Relaxed surfaces of Ta2O5 (Cmmm)

Miller indices refer to the conventional cell with roughly a = 24.3 Å, b = 3.8 Å, c = 7.7 Å. A slab's termination, or an adsorbate's site, needn't be the most stable one. Unless it was free, the lattice is the bulk crystal's, which may come from another functional.

A (100) slab (15 O and 6 Ta atoms), relaxed in r2SCAN+rVV10:
21
Lattice="3.8307 0 0 0 7.8227 0 0 0 24.5871" pbc="T T F"
O 0 1.922 7.546
O 0 5.901 7.546
O 1.915 3.911 7.764
Ta 1.915 2.012 8.048
Ta 1.915 5.81 8.048
O 1.915 0 8.144
O 1.915 1.929 9.879
O 1.915 5.894 9.879
O 0 0 10.295
Ta 1.915 0 10.401
O 1.915 0 12.294
Ta 1.915 0 14.186
O 0 0 14.292
O 1.915 1.929 14.708
O 1.915 5.894 14.708
O 1.915 0 16.444
Ta 1.915 2.012 16.539
Ta 1.915 5.81 16.539
O 1.915 3.911 16.823
O 0 1.922 17.041
O 0 5.901 17.041

A (401) slab (45 O and 18 Ta atoms), relaxed in r2SCAN+rVV10:
63
Lattice="3.8307 0 0 -1.9153 19.3379 0 0 0 30.8491" pbc="T T F"
O 1.915 8.282 7.692
O 0 10.293 8.031
Ta 1.915 10.071 8.485
O 0 6.825 9.102
Ta 1.915 7.263 9.317
O 0 18.354 9.29
O 1.915 11.736 9.429
O 1.915 9.007 10.072
O 0 13.47 10.438
Ta 1.915 13.103 10.779
O 1.915 6.292 11.019
Ta 0 18.202 10.998
O 1.915 17.626 11.27
O 1.915 3.279 11.725
O 1.915 0.557 11.803
O 1.915 14.695 12.012
O 1.915 12.108 12.309
Ta 1.915 5.114 12.464
O 0 4.99 12.611
O 0 16.632 12.563
Ta 1.915 16.394 13.035
Ta 1.915 2.017 13.086
O 0 1.665 13.516
O 0 13.426 13.749
Ta 1.915 13.389 13.874
O 1.915 18.043 14.035
O 1.915 6.157 14.141
O 1.915 3.576 14.291
O 1.915 15.245 14.516
O 1.915 0.603 14.812
Ta 0 0.212 15.208
O 1.915 12.307 15.425
Ta 1.915 5.065 15.641
O 0 4.674 16.037
O 1.915 9.369 16.333
O 0 1.701 16.558
O 1.915 18.457 16.708
O 1.915 6.571 16.814
Ta 1.915 11.226 16.975
O 0 11.188 17.1
O 1.915 3.612 17.334
Ta 0 3.26 17.763
Ta 1.915 8.221 17.814
O 1.915 0.287 18.238
O 0 7.983 18.286
Ta 0 0.162 18.385
O 1.915 12.506 18.54
O 1.915 9.92 18.837
O 0 4.719 19.046
O 0 1.998 19.124
O 1.915 6.989 19.579
O 1.915 18.323 19.83
Ta 0 6.412 19.851
Ta 1.915 11.512 20.07
O 0 11.145 20.411
O 1.915 15.608 20.777
O 1.915 12.879 21.42
Ta 1.915 17.351 21.532
O 0 6.261 21.559
O 0 17.79 21.747
Ta 1.915 14.543 22.365
O 0 14.322 22.818
O 1.915 16.333 23.158
